Relaxed crystal structures

CdAs2Te4 (R-3m), relaxed in r2SCAN:
{"group": "R-3m", "cell": {"a": 4.159, "c": 40.918}, "sites": [["Cd", "3a", 0, 0, 0], ["As", "6c", 0, 0, 0.4222], ["Te", "6c", 0, 0, 0.1257], ["Te", "6c", 0, 0, 0.2896]]}

AgCdAs (Pnma), relaxed in r2SCAN:
{"group": "Pnma", "cell": {"a": 7.303, "b": 4.804, "c": 7.088}, "sites": [["Ag", "4c", -0.0948, 0.25, 0.074], ["Cd", "4c", 0.0763, 0.25, 0.6836], ["As", "4c", 0.2794, 0.25, 1.0446]]}

AgCdAs (F-43m), relaxed in r2SCAN:
{"group": "F-43m", "cell": {"a": 6.416}, "sites": [["Ag", "4a", 0, 0, 0], ["Cd", "4b", 0.5, 0.5, 0.5], ["As", "4c", 0.25, 0.25, 0.25]]}

CdAs2Te2 (C2221), relaxed in r2SCAN:
{"group": "C222_1", "cell": {"a": 7.532, "b": 18.087, "c": 4.928}, "sites": [["Cd", "4b", 0, 0.7266, 0.25], ["As", "8c", 0.1639, 0.0417, 0.204], ["Te", "8c", 0.2477, 0.1581, 0.9126]]}
